Relaxed point defects in BiIn2Te3 (Immm)

Each is one defect in a periodic cell, named by the atoms that it adds and removes. Nearby atoms may have rearranged, and its site needn't be the most stable one. Unless it was free, the lattice is the bulk crystal's, which may come from another functional.

One interstitial Ne atom (Bi12In24NeTe36), relaxed in r2SCAN+rVV10 with the lattice free:
73
Lattice="-0.0002 -12.6632 -0.0158 -13.3593 18.995 0.024 -26.718 56.9671 -13.4315" pbc="T T T"
Te -28.938 50.516 -11.357
In -28.937 53.875 -11.344
Te -24.469 38.003 -11.24
In -24.476 41.166 -11.206
Te -28.938 44.33 -11.182
Te -24.478 44.327 -11.209
In -28.938 47.454 -11.234
In -24.492 47.487 -11.21
In -33.399 53.829 -11.19
Te -33.398 56.991 -11.193
In -33.384 60.151 -11.194
Te -33.407 63.33 -11.208
In -22.254 31.676 -8.965
Te -22.279 34.843 -8.967
In -22.264 38.007 -8.957
Te -22.237 41.174 -8.959
Ne -28.938 52.199 -8.991
In -17.828 25.334 -8.949
In -17.944 31.587 -8.937
Te -17.946 34.939 -8.945
In -26.574 37.917 -8.93
Te -26.571 41.27 -8.937
In -26.69 44.328 -8.925
Te -31.162 47.463 -8.945
Te -26.713 47.462 -8.945
Te -15.579 25.327 -6.709
Te -20.05 25.351 -6.693
Bi -20.038 28.502 -6.706
Bi -15.579 28.504 -6.678
Te -24.468 31.683 -6.685
Te -20.057 31.676 -6.658
Bi -24.479 34.834 -6.698
Bi -20.053 34.852 -6.74
Te -24.46 38.007 -6.65
Bi -24.465 41.183 -6.732
Te -15.58 18.944 -6.551
Bi -15.579 22.21 -6.587
Te -8.885 9.511 -4.478
In -13.346 12.671 -4.5
In -8.903 12.674 -4.483
Te -13.346 15.825 -4.468
Te -8.914 15.842 -4.47
In -17.808 18.985 -4.471
In -13.352 18.985 -4.472
Te -17.811 22.159 -4.462
Te -13.347 22.159 -4.462
In -22.256 25.338 -4.467
In -17.812 25.335 -4.484
Te -17.812 28.488 -4.452
Te -6.672 0.01 -2.258
Te -11.127 6.342 -2.25
Te -6.691 6.346 -2.277
Te -11.107 12.678 -2.269
In -6.693 3.181 -2.229
In -11.107 9.513 -2.221
In -6.688 9.508 -2.243
In -15.579 15.83 -2.223
In -11.111 15.84 -2.235
Te -15.579 18.996 -2.211
In -15.579 22.157 -2.212
Te -15.579 25.318 -2.243
Te -4.489 -3.167 -0.038
Bi -8.894 0.017 -0.021
Bi -4.455 0.004 -0.002
Te -8.894 3.184 -0.019
Te -4.458 3.159 -0.022
Bi -13.345 6.336 0.005
Bi -8.906 6.349 -0.014
Bi -4.44 6.324 -0.021
Te -13.342 9.49 -0.014
Te -8.905 9.516 -0.011
Bi -13.359 12.655 -0.014
Te -13.31 15.828 -0.014
